Relaxed crystal structures

NaMnInF6 (P42nm), relaxed in r2SCAN+U:
{"group": "P4_2nm", "cell": {"a": 4.98, "c": 10.022}, "sites": [["Na", "2a", 0, 0, 0], ["Mn", "2a", 0, 0, 0.3319], ["In", "2a", 0, 0, 0.6665], ["F", "4c", 0.1844, 0.1844, 0.5029], ["F", "4c", 0.2009, 0.2009, 0.8194], ["F", "4c", 0.2045, 0.2045, 0.1758]]}

MgNiMnF6 (P42nm), relaxed in r2SCAN+U:
{"group": "P4_2nm", "cell": {"a": 4.731, "c": 9.42}, "sites": [["Mg", "2a", 0, 0, 0], ["Mn", "2a", 0, 0, 0.3332], ["Ni", "2a", 0, 0, 0.6657], ["F", "4c", 0.2029, 0.2029, 0.5068], ["F", "4c", 0.1873, 0.1873, 0.8347], ["F", "4c", 0.2, 0.2, 0.1575]]}

MgMnVF6 (P42nm), relaxed in r2SCAN+U:
{"group": "P4_2nm", "cell": {"a": 4.783, "c": 9.566}, "sites": [["Mg", "2a", 0, 0, 0], ["Mn", "2a", 0, 0, 0.3334], ["V", "2a", 0, 0, 0.6658], ["F", "4c", 0.2057, 0.2057, 0.5018], ["F", "4c", 0.1897, 0.1897, 0.8395], ["F", "4c", 0.1932, 0.1932, 0.1576]]}

LiMnAlF6 (P321), relaxed in r2SCAN+U:
{"group": "P321", "cell": {"a": 8.47, "c": 4.696}, "sites": [["Mn", "3e", 0.3659, 0, 0], ["Li", "3f", 0.7075, 0, 0.5], ["Al", "1a", 0, 0, 0], ["Al", "2d", "1/3", "2/3", 0.5024], ["F", "6g", 0.1068, 0.9032, 0.7826], ["F", "6g", 0.4144, 0.5463, 0.721], ["F", "6g", 0.2372, 0.7745, 0.2865]]}

ZnNiMnF6 (P42nm), relaxed in r2SCAN+U:
{"group": "P4_2nm", "cell": {"a": 4.755, "c": 9.503}, "sites": [["Zn", "2a", 0, 0, 0], ["Mn", "2a", 0, 0, 0.3329], ["Ni", "2a", 0, 0, 0.6658], ["F", "4c", 0.1994, 0.1994, 0.5067], ["F", "4c", 0.1886, 0.1886, 0.8314], ["F", "4c", 0.2016, 0.2016, 0.1604]]}

MgNiMnF6 (Pmn21), relaxed in r2SCAN+U:
{"group": "Pmn2_1", "cell": {"a": 3.136, "b": 4.728, "c": 14.239}, "sites": [["Mg", "2a", 0, 0.2477, 0], ["Mn", "2a", 0, 0.2513, 0.3304], ["Ni", "2a", 0, 0.2508, 0.6588], ["F", "2a", 0, 0.5525, 0.0952], ["F", "2a", 0, 0.9577, 0.9003], ["F", "2a", 0, 0.5647, 0.4367], ["F", "2a", 0, 0.9393, 0.223], ["F", "2a", 0, 0.5432, 0.7597], ["F", "2a", 0, 0.945, 0.5621]]}

MgNiMnF6 (P-421m), relaxed in r2SCAN+U:
{"group": "P-42_1m", "cell": {"a": 4.722, "c": 9.447}, "sites": [["Mg", "2c", 0, 0.5, 0.241], ["Mn", "2c", 0, 0.5, 0.5878], ["Ni", "2c", 0, 0.5, 0.9204], ["F", "4e", 0.2025, 0.7025, 0.7618], ["F", "4e", 0.1971, 0.6971, 0.0825], ["F", "4e", 0.1896, 0.6896, 0.4046]]}

MgNiMnF6 (Pna21), relaxed in r2SCAN+U:
{"group": "Pna2_1", "cell": {"a": 5.185, "b": 5.668, "c": 14.085}, "sites": [["Mg", "4a", 0.2287, 0.901, 0], ["Mn", "4a", 0.2538, 0.9237, 0.3303], ["Ni", "4a", 0.269, 0.8991, 0.6591], ["F", "4a", 0.3951, 0.1289, 0.0852], ["F", "4a", 0.0858, 0.132, 0.9106], ["F", "4a", 0.4498, 0.1475, 0.4247], ["F", "4a", 0.0531, 0.1487, 0.237], ["F", "4a", 0.4136, 0.1372, 0.7478], ["F", "4a", 0.1017, 0.1314, 0.5723]]}

MgNiMnF6 (P21/c), relaxed in r2SCAN+U:
{"group": "P2_1/c", "cell": {"a": 5.184, "b": 14.095, "c": 5.666, "beta": 90}, "sites": [["Mn", "4e", 0.2481, -0.0002, 0.1737], ["Ni", "4e", 0.2707, 0.3297, 0.1474], ["Mg", "4e", 0.231, 0.6707, 0.1532], ["F", "4e", 0.4506, 0.0937, 0.396], ["F", "4e", 0.0544, 0.9059, 0.4001], ["F", "4e", 0.4154, 0.4183, 0.3863], ["F", "4e", 0.0876, 0.5811, 0.3829], ["F", "4e", 0.0988, 0.2441, 0.3802], ["F", "4e", 0.393, 0.7569, 0.3805]]}
